Relaxed point defects in CuIn2IS3 (P1)

Each is one defect in a periodic cell, named by the atoms that it adds and removes. Nearby atoms may have rearranged, and its site needn't be the most stable one. Unless it was free, the lattice is the bulk crystal's, which may come from another functional.

I in place of one S atom (Cu7I8In14S20, charge +1), relaxed in r2SCAN:
49
Lattice="2.6947 -8.5972 -5.8764 8.6066 2.9831 -5.7908 5.5935 0.2445 11.4873" pbc="T T T"
S 7.219 -7.184 -7.269
S 9.825 -4.235 -7.322
In 11.498 -5.471 -6.019
Cu 8.359 -3.133 -6.01
In 5.93 -5.585 -5.901
Cu 8.764 2.361 -5.717
S 12.71 -3.963 -4.486
S 7.101 -4.064 -4.382
I 4.281 -7.311 -4.27
I 10.049 -1.469 -4.296
S 7.215 1.649 -4.294
I 4.402 -1.606 -4.223
In 13.694 -5.544 -2.951
In 2.62 -5.555 -2.668
In 8.29 -5.43 -2.734
In 8.423 0.27 -2.658
S 6.973 -7.12 -1.515
S 10.049 -4.228 -1.488
S 7.063 -1.379 -1.458
S 12.672 -1.188 -1.535
S 4.41 -4.393 -1.446
S 1.473 -1.544 -1.439
S 10.152 1.526 -1.442
Cu 5.451 -6.037 -0.256
Cu 11.028 -5.874 -0.26
In 8.768 -2.594 -0.15
Cu 5.559 -0.248 -0.213
Cu 11.162 -0.121 -0.236
In 3.158 -2.761 -0.09
In 14.185 -2.191 0.066
S 9.815 -6.822 1.387
I 7.07 -4.291 1.448
I 12.746 -4.168 1.45
S 4.284 -1.185 1.405
S 9.931 -1.079 1.393
I 7.244 1.407 1.535
I 12.903 1.503 1.505
In 5.483 -2.503 3.078
In 11.073 -2.427 3.089
I 7.133 -7.016 4.233
S 9.791 -4.143 4.284
S 12.893 -1.256 4.272
S 7.244 -1.359 4.354
S 9.854 1.545 4.427
Cu 8.321 -2.985 5.538
In 5.98 0.287 5.685
In 11.658 0.354 5.663
S 7.069 -3.844 7.212
In 8.396 0.412 8.862

I in place of one Cu atom (Cu6I8In14S21, charge -2), loosely relaxed in r2SCAN:
49
Lattice="2.6947 -8.5972 -5.8764 8.6066 2.9831 -5.7908 5.5935 0.2445 11.4873" pbc="T T T"
S 9.843 -4.171 -7.266
S 7.218 -7.061 -6.782
In 11.511 -5.445 -5.985
Cu 8.394 -3.066 -5.911
In 5.854 -5.404 -5.692
I 8.493 1.831 -5.299
S 12.769 -3.96 -4.509
S 7.168 -3.931 -4.22
I 10.075 -1.461 -4.227
I 4.468 -7.072 -3.924
S 5.809 0.943 -3.604
In 14.006 -5.202 -2.804
In 3.506 0.195 -2.786
In 8.121 0.347 -2.767
In 2.584 -5.41 -2.626
In 8.346 -5.383 -2.641
S 2.067 -1.631 -2.067
S 9.961 1.449 -1.453
S 7.161 -7.128 -1.384
S 4.432 -4.392 -1.351
S 10.104 -4.188 -1.39
S 12.592 -1.227 -1.427
S 7.049 -1.381 -1.286
Cu 5.54 -6.044 -0.262
Cu 11.215 -5.88 -0.312
In 3.103 -2.67 -0.162
In 14.387 -2.446 -0.233
Cu 11.056 -0.107 -0.196
In 8.787 -2.575 -0.055
Cu 5.615 -0.237 0.009
S 10.132 -6.913 1.373
I 12.816 -4.167 1.426
I 7.094 -4.303 1.489
S 4.181 -1.191 1.474
S 9.951 -1.083 1.512
I 12.914 1.579 1.471
I 7.315 1.447 1.671
In 5.308 -2.597 3.094
In 11.176 -2.477 3.134
S 7.056 -6.809 4.058
S 9.852 -4.325 4.106
S 7.159 -1.498 4.244
S 13.008 -1.254 4.227
S 10.027 1.68 4.238
Cu 8.244 -3.241 5.322
In 11.721 0.429 5.553
In 6.205 0.207 5.762
I 9.918 -1.67 6.584
S 6.995 -3.962 7.074

I in place of one In atom (Cu7I8In13S21, charge -2), loosely relaxed in r2SCAN:
49
Lattice="2.6947 -8.5972 -5.8764 8.6066 2.9831 -5.7908 5.5935 0.2445 11.4873" pbc="T T T"
In 11.027 -2.706 -8.252
S 9.59 -4.345 -7.38
S 7.119 -7.199 -7.231
Cu 8.177 -3.27 -6.087
I 12.699 -5.69 -6.033
In 5.856 -5.584 -5.859
Cu 8.538 2.602 -5.811
I 9.887 -1.586 -4.444
S 6.973 -4.052 -4.329
S 12.807 -3.702 -4.265
S 7.113 1.653 -4.343
I 4.246 -7.3 -4.211
In 8.327 -5.468 -2.828
In 14.033 -5.108 -2.738
In 8.255 0.196 -2.749
S 10.358 0.993 -1.882
S 4.278 -4.347 -1.456
S 10.008 -4.16 -1.545
S 12.906 -1.388 -1.504
S 6.954 -6.921 -1.395
S 6.914 -1.382 -1.428
S 1.4 -1.481 -1.321
Cu 11.133 -0.539 -0.447
Cu 11.089 -5.747 -0.314
In 8.722 -2.542 -0.214
Cu 5.436 -5.768 -0.129
In 14.58 -2.461 -0.054
Cu 5.522 -0.156 -0.094
In 3.056 -2.782 -0.022
S 9.873 -6.777 1.31
S 9.942 -1.058 1.337
I 12.69 -4.157 1.363
S 4.266 -1.254 1.447
I 7.192 -4.242 1.524
I 7.074 1.33 1.563
I 13.073 1.617 1.691
In 11.07 -2.447 3.024
In 5.473 -2.546 3.125
S 9.759 -4.105 4.298
S 12.776 -1.242 4.303
S 9.914 1.781 4.258
S 7.233 -7.059 4.389
S 7.198 -1.353 4.409
Cu 8.287 -2.983 5.596
In 11.521 0.456 5.552
In 5.913 0.334 5.689
I 9.919 -1.286 7.247
S 7.078 -3.928 7.255
In 8.267 0.442 8.9

I in place of one In atom (Cu7I8In13S21, charge -1, atomic moments summing to 0.8 μB), loosely relaxed in r2SCAN:
49
Lattice="2.6947 -8.5972 -5.8764 8.6066 2.9831 -5.7908 5.5935 0.2445 11.4873" pbc="T T T"
S 9.709 -4.289 -7.344
S 7.117 -7.204 -7.218
I 12.559 -5.577 -6.065
Cu 8.27 -3.224 -6.108
In 5.849 -5.588 -5.856
Cu 8.506 2.576 -5.854
S 7.031 -4.055 -4.363
I 9.911 -1.561 -4.417
S 7.123 1.629 -4.345
I 4.24 -7.314 -4.226
S 12.787 -3.656 -4.245
In 8.364 -5.462 -2.814
In 13.988 -5.113 -2.725
In 8.243 0.171 -2.737
In 2.549 -5.612 -2.542
S 10.312 1.051 -1.86
S 10.045 -4.176 -1.514
S 12.871 -1.388 -1.515
S 6.965 -6.925 -1.412
S 4.337 -4.328 -1.423
S 1.376 -1.492 -1.368
S 6.913 -1.402 -1.415
Cu 11.124 -0.493 -0.448
Cu 11.117 -5.789 -0.301
In 8.721 -2.565 -0.202
Cu 5.479 -5.801 -0.105
In 14.547 -2.462 -0.076
Cu 5.53 -0.163 -0.087
In 3.047 -2.751 -0.044
S 9.862 -6.784 1.314
S 9.934 -1.061 1.334
I 12.745 -4.174 1.447
S 4.252 -1.247 1.45
I 7.201 -4.249 1.548
I 7.085 1.306 1.587
I 12.935 1.626 1.585
In 11.031 -2.468 3.013
In 5.464 -2.556 3.114
S 9.741 -4.107 4.327
S 12.79 -1.275 4.268
S 9.927 1.731 4.266
S 7.204 -7.066 4.374
S 7.191 -1.377 4.414
Cu 8.25 -3 5.628
In 11.533 0.414 5.571
In 5.926 0.329 5.675
S 7.014 -3.921 7.275
I 9.925 -1.306 7.251
In 8.272 0.443 8.893

S in place of one I atom (Cu7I6In14S22, charge -1), loosely relaxed in r2SCAN:
49
Lattice="2.6947 -8.5972 -5.8764 8.6066 2.9831 -5.7908 5.5935 0.2445 11.4873" pbc="T T T"
S 9.944 -4.239 -7.302
S 7.103 -7.169 -7.202
Cu 8.37 -3.208 -6.056
In 11.589 -5.46 -5.958
In 5.624 -5.799 -5.7
S 7.055 -4.158 -4.468
S 4.176 -7.273 -4.36
S 12.774 -3.96 -4.411
S 7.316 1.698 -4.355
I 10.033 -1.47 -4.282
I 4.366 -1.555 -4.235
In 2.823 -5.783 -2.929
In 8.226 -5.427 -2.756
In 13.985 -5.275 -2.727
In 8.438 0.338 -2.671
S 6.914 -7.111 -1.521
S 4.361 -4.388 -1.514
S 9.997 -4.244 -1.495
S 12.725 -1.243 -1.469
S 7.083 -1.32 -1.442
S 10.195 1.498 -1.396
S 1.351 -1.414 -1.34
Cu 5.393 -5.993 -0.271
Cu 11.079 -5.873 -0.301
In 3.062 -2.772 -0.188
In 14.457 -2.439 -0.168
Cu 5.503 -0.247 -0.221
Cu 11.21 -0.156 -0.188
In 8.76 -2.588 -0.138
Cu 0.179 -0.046 0.119
S 9.821 -6.837 1.316
I 12.768 -4.191 1.431
S 4.229 -1.241 1.367
S 9.964 -1.13 1.425
I 7.076 -4.312 1.465
I 12.912 1.531 1.538
I 7.24 1.413 1.551
In 5.413 -2.549 3.056
In 11.125 -2.507 3.119
S 7.128 -7.078 4.328
S 9.75 -4.146 4.309
S 7.181 -1.374 4.319
S 12.896 -1.27 4.309
S 9.962 1.638 4.364
Cu 8.198 -3.04 5.515
In 5.926 0.27 5.664
In 11.681 0.406 5.668
S 7.025 -3.981 7.202
In 8.316 0.43 8.893

S in place of one Cu atom (Cu6I7In14S22, charge +1), loosely relaxed in r2SCAN:
49
Lattice="2.6947 -8.5972 -5.8764 8.6066 2.9831 -5.7908 5.5935 0.2445 11.4873" pbc="T T T"
S 7.279 -7.182 -7.261
S 9.93 -4.18 -7.344
Cu 8.392 -3.128 -6.086
In 11.571 -5.42 -5.99
In 5.968 -5.543 -5.926
S 7.171 -4.034 -4.418
S 12.752 -3.92 -4.425
I 10.003 -1.322 -4.357
I 4.383 -7.221 -4.266
I 4.413 -1.686 -4.231
S 6.794 1.591 -4.162
In 13.738 -5.475 -2.841
In 2.757 -5.491 -2.674
In 8.289 -5.431 -2.745
In 8.433 0.323 -2.626
S 1.628 -1.636 -1.632
S 7.002 -7.119 -1.49
S 10.044 -4.219 -1.498
S 7.07 -1.352 -1.468
S 12.787 -1.259 -1.51
S 4.509 -4.363 -1.375
S 10.193 1.536 -1.442
S 15.466 -4.392 -1.271
Cu 11.01 -5.865 -0.257
Cu 11.255 -0.136 -0.262
Cu 5.509 -6.034 -0.199
In 8.762 -2.602 -0.154
Cu 5.613 -0.225 -0.159
In 3.244 -2.659 -0.127
In 14.341 -2.356 0.035
S 9.938 -1.058 1.344
S 9.827 -6.812 1.415
I 12.682 -4.167 1.429
I 7.137 -4.338 1.526
S 4.331 -1.155 1.458
I 7.265 1.444 1.506
I 12.88 1.536 1.518
In 11.052 -2.424 3.043
In 5.527 -2.525 3.095
S 12.884 -1.255 4.23
S 9.795 -4.125 4.28
S 7.264 -1.341 4.362
S 9.755 1.528 4.356
Cu 8.322 -2.977 5.549
In 11.482 0.255 5.552
S 13.555 2.54 5.576
In 6.002 0.287 5.717
S 7.075 -3.89 7.202
In 8.456 0.433 8.851

S in place of one In atom (Cu7I7In13S22, charge +1, atomic moments summing to 1.6 μB), loosely relaxed in r2SCAN:
49
Lattice="2.6947 -8.5972 -5.8764 8.6066 2.9831 -5.7908 5.5935 0.2445 11.4873" pbc="T T T"
S 7.2 -7.181 -7.348
S 10.043 -3.911 -6.891
In 5.802 -5.668 -5.944
Cu 8.255 -2.97 -5.86
In 11.68 -5.528 -5.802
I 4.224 -7.366 -4.485
S 7.035 -4.153 -4.414
S 7.246 1.683 -4.376
S 12.808 -4.015 -4.27
I 4.382 -1.662 -4.214
I 9.972 -1.432 -4.154
In 8.257 -5.453 -2.73
In 14.043 -5.437 -2.707
In 8.323 0.363 -2.62
S 2.647 -5.57 -2.093
S 12.701 -1.263 -1.594
S 6.923 -7.14 -1.52
S 10.026 -4.25 -1.509
S 1.367 -1.542 -1.513
S 7.041 -1.364 -1.438
S 10.149 1.552 -1.448
S 4.124 -4.595 -1.087
Cu 11.094 -5.878 -0.31
In 14.441 -2.474 -0.291
Cu 11.219 -0.124 -0.318
In 8.776 -2.592 -0.162
Cu 5.48 -0.237 -0.242
Cu 5.526 -6.126 -0.08
In 2.924 -2.635 0.021
S 9.832 -6.855 1.289
S 9.979 -1.061 1.328
I 7.098 -4.336 1.431
I 12.824 -4.175 1.401
S 4.267 -1.158 1.416
I 7.206 1.388 1.525
I 12.939 1.442 1.458
In 5.448 -2.579 3.021
In 11.215 -2.402 2.976
S 7.153 -7.108 4.205
S 9.835 -4.054 4.158
S 7.243 -1.343 4.198
S 12.929 -1.176 4.265
S 9.921 1.554 4.348
Cu 8.167 -3.07 5.354
Cu 14.178 2.893 5.522
In 5.956 0.225 5.652
In 11.6 0.348 5.702
S 7.023 -3.936 6.945
In 8.35 0.399 8.83

Cu in place of one I atom (Cu8I6In14S21, charge -2), relaxed in r2SCAN:
49
Lattice="2.6947 -8.5972 -5.8764 8.6066 2.9831 -5.7908 5.5935 0.2445 11.4873" pbc="T T T"
S 7.395 -7.042 -7.504
S 9.86 -4.271 -7.221
Cu 8.273 -3.232 -6.072
In 11.491 -5.421 -5.879
Cu 8.583 2.794 -5.784
In 5.734 -5.978 -5.687
Cu 4.858 -7.981 -4.398
S 7.011 -4.068 -4.431
S 12.787 -3.971 -4.353
I 10.044 -1.349 -4.266
S 7.269 1.72 -4.317
In 3.077 -6.457 -3.176
In 8.15 -5.339 -2.741
In 14.012 -5.31 -2.712
In 8.431 0.393 -2.61
S 4.286 -4.513 -1.551
S 6.923 -7.12 -1.511
S 12.698 -1.19 -1.479
S 9.943 -4.207 -1.449
S 7.057 -1.245 -1.371
S 1.435 -1.223 -1.338
S 10.175 1.544 -1.304
Cu 5.319 -6.068 -0.3
Cu 11.08 -5.818 -0.275
In 3.091 -2.792 -0.32
Cu 5.388 -0.128 -0.272
In 14.476 -2.333 -0.196
Cu 11.197 -0.158 -0.164
In 8.733 -2.541 -0.089
S 9.785 -6.747 1.336
S 3.958 -0.964 1.301
I 12.745 -4.102 1.369
I 6.926 -4.144 1.477
S 9.946 -1.081 1.461
I 12.981 1.501 1.574
I 7.199 1.426 1.657
In 11.109 -2.488 3.148
In 5.214 -2.329 3.058
S 7.127 -7.026 4.298
S 9.821 -4.149 4.326
S 12.891 -1.226 4.324
S 7.134 -1.421 4.375
S 9.956 1.656 4.406
Cu 8.162 -3.138 5.486
In 5.964 0.302 5.696
In 11.637 0.375 5.721
S 7.252 -4.241 7.236
I 9.877 -1.329 7.236
In 8.442 0.607 8.879

Cu in place of one I atom (Cu8I6In14S21, charge -4), loosely relaxed in r2SCAN:
49
Lattice="2.6947 -8.5972 -5.8764 8.6066 2.9831 -5.7908 5.5935 0.2445 11.4873" pbc="T T T"
S 10.995 -5.817 -10.115
S 7.233 -7.154 -7.458
S 9.981 -4.121 -7.106
Cu 8.165 -3.323 -6.104
In 11.533 -5.504 -5.898
In 5.421 -6.177 -5.755
S 6.888 -4.33 -4.573
Cu 4.52 -8.093 -4.366
S 12.71 -4.012 -4.312
I 10.065 -1.237 -4.238
In 3.33 -6.223 -2.913
In 8.137 0.637 -2.917
In 8.031 -5.414 -2.758
In 13.969 -5.354 -2.696
S 1.463 -1.513 -1.732
S 9.797 -4.224 -1.469
S 6.838 -7.107 -1.386
S 4.418 -4.311 -1.401
S 12.689 -1.274 -1.377
S 6.971 -1.173 -1.417
S 10.051 1.364 -1.279
Cu 11.08 -5.806 -0.378
In 3.126 -2.62 -0.236
In 14.567 -2.443 -0.196
Cu 11.064 -0.314 -0.154
Cu 5.278 -0.238 -0.237
Cu 5.293 -5.955 -0.139
In 8.597 -2.498 -0.139
S 9.817 -6.763 1.272
I 12.796 -4.169 1.358
S 3.818 -0.778 1.44
I 6.863 -4.086 1.538
S 9.88 -1.201 1.515
I 12.905 1.474 1.533
I 7.206 1.4 1.722
In 5.027 -2.329 3.127
In 11.145 -2.54 3.202
S 7.159 -6.941 4.028
S 9.734 -4.221 4.243
S 12.885 -1.278 4.31
S 7.028 -1.471 4.382
S 10.109 1.647 4.567
Cu 8.152 -3.148 5.49
In 5.929 0.286 5.701
In 12.035 0.526 6.082
I 9.823 -1.439 7.03
S 7.289 -4.308 7.237
In 8.479 0.416 8.665
Cu 5.891 0.197 10.919

Cu in place of one I atom (Cu8I6In14S21, charge -1, atomic moments summing to 0.7 μB), relaxed in r2SCAN:
49
Lattice="2.6947 -8.5972 -5.8764 8.6066 2.9831 -5.7908 5.5935 0.2445 11.4873" pbc="T T T"
S 7.237 -7.048 -7.354
S 9.941 -4.279 -7.292
Cu 8.356 -3.219 -6.128
In 11.528 -5.443 -5.888
Cu 8.578 2.78 -5.739
In 5.66 -5.897 -5.638
S 7.07 -4.093 -4.497
S 12.795 -3.975 -4.366
Cu 4.875 -7.989 -4.281
I 10.043 -1.394 -4.292
S 7.249 1.716 -4.276
In 3.111 -6.303 -3.161
In 8.18 -5.347 -2.753
In 14.029 -5.302 -2.714
In 8.445 0.359 -2.621
S 6.912 -7.119 -1.554
S 4.335 -4.488 -1.578
S 12.69 -1.181 -1.467
S 9.942 -4.201 -1.445
S 7.053 -1.257 -1.386
S 10.198 1.547 -1.358
S 1.415 -1.23 -1.312
Cu 5.317 -6.078 -0.322
Cu 11.091 -5.821 -0.291
In 3.056 -2.819 -0.334
Cu 5.408 -0.155 -0.26
In 14.464 -2.351 -0.189
Cu 11.173 -0.152 -0.155
In 8.718 -2.547 -0.079
S 9.772 -6.733 1.312
S 3.979 -1.034 1.307
I 12.754 -4.113 1.382
I 6.888 -4.143 1.474
S 9.941 -1.095 1.475
I 7.214 1.423 1.626
I 12.984 1.504 1.566
In 5.223 -2.347 3.082
In 11.115 -2.506 3.151
S 7.142 -7.034 4.326
S 9.781 -4.159 4.333
S 12.894 -1.23 4.311
S 7.119 -1.398 4.364
S 9.968 1.658 4.391
Cu 8.145 -3.112 5.493
In 5.934 0.312 5.69
In 11.657 0.393 5.7
S 7.237 -4.214 7.239
I 9.903 -1.294 7.253
In 8.384 0.587 8.846

Cu in place of one I atom (Cu8I6In14S21, charge -3, atomic moments summing to 0.6 μB), relaxed in r2SCAN:
49
Lattice="2.6947 -8.5972 -5.8764 8.6066 2.9831 -5.7908 5.5935 0.2445 11.4873" pbc="T T T"
S 11.134 -5.74 -9.95
S 7.141 -7.123 -7.39
S 9.973 -4.139 -7.119
Cu 8.254 -3.193 -6.065
In 11.555 -5.52 -5.916
In 5.522 -6.023 -5.591
S 6.988 -4.183 -4.509
Cu 4.643 -8.049 -4.331
S 12.74 -4.024 -4.345
I 10.069 -1.293 -4.254
In 3.12 -6.166 -3.005
In 8.189 0.602 -2.96
In 8.123 -5.384 -2.752
In 13.954 -5.39 -2.709
S 1.381 -1.505 -1.684
S 6.85 -7.11 -1.49
S 4.362 -4.413 -1.503
S 7.009 -1.15 -1.457
S 9.883 -4.223 -1.445
S 12.66 -1.28 -1.415
S 10.066 1.347 -1.296
Cu 11.099 -5.829 -0.321
In 3.086 -2.699 -0.303
Cu 5.31 -0.233 -0.292
Cu 5.295 -6.028 -0.225
In 8.661 -2.467 -0.174
In 14.486 -2.48 -0.22
Cu 11.083 -0.3 -0.131
S 9.748 -6.763 1.264
I 12.813 -4.196 1.415
I 6.852 -4.092 1.442
S 3.897 -0.898 1.371
S 9.9 -1.205 1.532
I 12.898 1.467 1.51
I 7.216 1.404 1.697
In 5.082 -2.389 3.089
In 11.138 -2.551 3.227
S 7.13 -6.981 4.063
S 9.753 -4.221 4.331
S 7.034 -1.461 4.344
S 12.867 -1.237 4.308
S 10.102 1.621 4.58
Cu 8.134 -3.121 5.492
In 5.896 0.272 5.667
In 11.995 0.489 6.078
I 9.791 -1.386 7.101
S 7.188 -4.268 7.203
In 8.374 0.467 8.722
Cu 5.737 0.088 11.022

Cu in place of one S atom (Cu8I7In14S20, charge +1), loosely relaxed in r2SCAN:
49
Lattice="2.6947 -8.5972 -5.8764 8.6066 2.9831 -5.7908 5.5935 0.2445 11.4873" pbc="T T T"
S 9.8 -4.3 -7.21
In 5.928 -5.652 -5.864
In 11.547 -5.437 -5.864
Cu 8.306 -3.173 -5.947
Cu 8.879 2.031 -5.639
I 4.192 -7.395 -4.395
S 12.696 -3.903 -4.351
S 7.032 -4.109 -4.327
S 7.194 1.665 -4.317
I 9.978 -1.507 -4.226
In 2.445 -5.659 -2.782
In 8.261 -5.461 -2.684
In 8.41 0.331 -2.619
In 13.93 -4.957 -2.44
S 6.9 -7.125 -1.475
S 4.271 -4.502 -1.55
S 1.458 -1.677 -1.502
S 10.011 -4.259 -1.411
S 7.045 -1.351 -1.447
S 12.62 -1.169 -1.4
S 4.531 1.371 -1.371
S 10.141 1.552 -1.368
In 14.344 -2.798 -0.527
Cu 5.265 -6.132 -0.303
Cu 11.156 -5.803 -0.202
In 8.781 -2.54 -0.163
In 3.111 -2.912 -0.084
Cu 5.569 -0.249 -0.144
Cu 11.098 -0.11 -0.141
S 9.913 -6.913 1.383
S 4.247 -1.291 1.364
I 7.01 -4.288 1.476
I 12.727 -4.241 1.512
S 9.869 -1.072 1.472
I 7.201 1.394 1.598
I 12.809 1.711 1.761
Cu 9.114 -5.296 2.654
In 11.205 -2.407 3.016
In 5.325 -2.488 3.206
S 9.803 -4.061 4.341
S 12.898 -1.251 4.349
S 7.142 -1.321 4.389
S 9.931 1.7 4.358
Cu 8.096 -3.031 5.523
In 11.571 0.387 5.631
In 5.803 0.223 5.785
S 6.837 -4.245 6.914
I 9.926 -1.411 7.207
In 8.434 0.308 8.939

Cu in place of one S atom (Cu8I7In14S20, charge -1), loosely relaxed in r2SCAN:
49
Lattice="2.6947 -8.5972 -5.8764 8.6066 2.9831 -5.7908 5.5935 0.2445 11.4873" pbc="T T T"
S 9.907 -4.278 -7.322
Cu 8.173 -3.246 -6.315
In 6.355 -5.191 -6.156
Cu 8.597 2.649 -5.916
In 11.471 -5.529 -5.847
I 4.4 -7.146 -4.473
S 12.702 -3.987 -4.37
I 9.819 -1.597 -4.286
S 7.276 1.69 -4.327
Cu 6.764 -3.531 -4.246
I 4.667 -1.807 -4.209
In 2.699 -5.657 -2.788
In 13.923 -5.34 -2.735
In 8.35 0.323 -2.59
In 7.868 -4.976 -2.532
S 6.959 -7.13 -1.469
S 12.724 -1.229 -1.456
S 4.331 -4.442 -1.373
S 1.403 -1.591 -1.378
S 4.558 1.294 -1.437
S 10.119 1.545 -1.398
S 10.045 -4.261 -1.32
S 7.071 -1.32 -1.297
Cu 5.382 -6.136 -0.232
Cu 11.108 -5.891 -0.197
In 14.436 -2.475 -0.17
Cu 11.222 -0.083 -0.215
In 8.84 -2.564 -0.073
Cu 5.478 -0.265 -0.068
In 3.03 -2.863 -0.007
S 9.922 -6.971 1.377
S 9.886 -0.926 1.411
I 7.089 -4.341 1.482
I 12.762 -4.121 1.468
S 4.199 -1.296 1.481
I 12.904 1.526 1.539
I 6.986 1.599 1.612
In 11.001 -2.351 3.04
In 5.503 -2.582 3.106
S 9.797 -4.176 4.09
S 12.863 -1.171 4.184
S 7.085 -7.122 4.289
S 7.256 -1.387 4.353
S 9.916 1.592 4.404
Cu 8.3 -3.144 5.405
In 5.953 0.265 5.661
In 11.678 0.412 5.66
S 7.073 -3.959 7.118
In 8.381 0.32 8.964

Cu in place of one S atom (Cu8I7In14S20, charge -3), loosely relaxed in r2SCAN:
49
Lattice="2.6947 -8.5972 -5.8764 8.6066 2.9831 -5.7908 5.5935 0.2445 11.4873" pbc="T T T"
S 6.831 -7.274 -7.276
S 9.966 -4.169 -7.049
Cu 8.247 -3.081 -6.034
In 5.731 -5.606 -5.847
In 11.794 -5.331 -5.795
S 7.279 1.725 -4.549
S 6.999 -4.064 -4.419
S 13.072 -4.007 -4.197
I 10.079 -1.4 -4.204
I 4.249 -7.353 -4.038
In 8.242 -5.42 -2.777
In 8.404 0.487 -2.744
In 2.562 -5.48 -2.625
In 14.616 -5.173 -2.37
S 1.593 -1.903 -1.665
S 6.994 -7.162 -1.581
S 9.986 -4.19 -1.558
S 7.037 -1.213 -1.571
S 12.787 -1.221 -1.5
S 4.463 -4.478 -1.381
S 10.156 1.556 -1.39
Cu 11.281 -5.729 -0.386
In 8.799 -2.437 -0.277
Cu 5.424 -0.221 -0.334
Cu 11.242 -0.168 -0.271
Cu 5.491 -6.163 -0.213
In 14.587 -2.54 -0.24
In 3.218 -2.778 -0.116
S 9.95 -6.855 1.1
S 9.927 -1.039 1.315
I 12.923 1.508 1.326
I 7.162 -4.269 1.358
I 12.661 -4.077 1.409
S 4.328 -1.207 1.387
I 7.212 1.48 1.476
In 5.506 -2.596 3.052
In 10.759 -2.523 3.342
S 12.89 -1.194 4.236
S 10.113 1.79 4.227
S 7.302 -1.435 4.257
Cu 7.929 -6.717 4.418
S 9.233 -4.747 4.446
Cu 14.145 2.356 5.144
Cu 8.214 -3.042 5.643
In 6.027 0.201 5.606
In 11.531 0.308 5.599
I 9.829 -1.273 7.161
S 6.894 -3.907 7.293
In 7.385 0.854 9.347

Cu in place of one S atom (Cu8I7In14S20, charge -2, atomic moments summing to 0.7 μB), loosely relaxed in r2SCAN:
49
Lattice="2.6947 -8.5972 -5.8764 8.6066 2.9831 -5.7908 5.5935 0.2445 11.4873" pbc="T T T"
S 6.884 -7.256 -7.289
S 9.974 -4.247 -7.042
Cu 8.268 -3.198 -5.991
In 5.827 -5.63 -5.807
In 11.81 -5.354 -5.734
S 7.244 1.64 -4.554
S 6.995 -4.076 -4.332
I 4.062 -7.371 -4.243
S 13.092 -3.997 -4.162
I 10.054 -1.423 -4.236
In 8.269 -5.452 -2.736
In 8.398 0.455 -2.734
In 2.519 -5.508 -2.589
In 14.741 -5.105 -2.361
S 6.933 -7.175 -1.614
S 10.011 -4.18 -1.563
S 1.501 -1.827 -1.603
S 7.03 -1.228 -1.53
S 12.734 -1.219 -1.464
S 4.433 -4.497 -1.396
S 10.14 1.539 -1.369
Cu 11.286 -5.763 -0.445
In 8.752 -2.498 -0.266
In 14.678 -2.399 -0.3
Cu 5.404 -0.234 -0.316
Cu 5.459 -6.176 -0.215
Cu 11.197 -0.153 -0.214
In 3.178 -2.783 -0.15
S 9.926 -6.84 1.025
I 12.915 1.506 1.348
I 7.134 -4.287 1.389
I 12.76 -4.168 1.391
S 4.269 -1.217 1.379
S 9.91 -1.118 1.375
I 7.22 1.446 1.511
In 10.935 -2.673 3.051
In 5.431 -2.597 3.052
S 10.186 1.843 4.194
S 7.255 -1.459 4.256
S 12.736 -1.41 4.267
Cu 8.094 -6.511 4.4
S 9.477 -4.411 4.416
Cu 14.163 2.586 5.245
In 5.972 0.191 5.572
In 11.466 0.275 5.579
Cu 8.184 -2.969 5.723
I 9.81 -1.248 7.194
S 6.884 -3.871 7.358
In 7.45 0.872 9.268

Cu in place of one S atom (Cu8I7In14S20, charge -4, atomic moments summing to 0.7 μB), loosely relaxed in r2SCAN:
49
Lattice="2.6947 -8.5972 -5.8764 8.6066 2.9831 -5.7908 5.5935 0.2445 11.4873" pbc="T T T"
S 6.843 -7.265 -7.247
S 9.922 -4.172 -7.104
Cu 8.276 -3.03 -6.033
In 5.693 -5.561 -5.887
In 11.754 -5.337 -5.848
S 7.013 -4.051 -4.452
S 7.304 1.758 -4.545
S 13.044 -4.045 -4.248
I 10.1 -1.43 -4.161
I 4.279 -7.32 -4.016
In 8.239 -5.424 -2.813
In 8.379 0.469 -2.761
In 2.551 -5.462 -2.621
In 14.648 -5.134 -2.403
S 7.008 -7.161 -1.593
S 9.975 -4.218 -1.562
S 1.614 -1.954 -1.622
S 7.002 -1.214 -1.576
S 12.812 -1.276 -1.492
S 10.14 1.562 -1.452
S 4.473 -4.485 -1.386
Cu 11.257 -5.749 -0.367
Cu 11.222 -0.171 -0.36
In 8.787 -2.441 -0.3
Cu 5.419 -0.213 -0.301
Cu 5.497 -6.172 -0.228
In 3.233 -2.812 -0.083
In 14.59 -2.623 -0.142
S 9.94 -6.885 1.121
S 9.922 -1.023 1.249
I 7.173 -4.292 1.333
I 12.914 1.476 1.264
S 4.34 -1.237 1.416
I 12.569 -4.098 1.476
I 7.206 1.456 1.465
In 5.517 -2.648 3.071
In 10.752 -2.401 3.423
S 7.304 -1.442 4.246
S 10.123 1.818 4.244
S 13.005 -1.088 4.266
S 9.181 -4.746 4.439
Cu 7.951 -6.726 4.479
Cu 14.183 2.409 5.15
Cu 8.183 -3.051 5.642
In 6.031 0.19 5.599
In 11.56 0.345 5.595
I 9.841 -1.244 7.152
S 6.887 -3.878 7.317
In 7.392 0.822 9.393
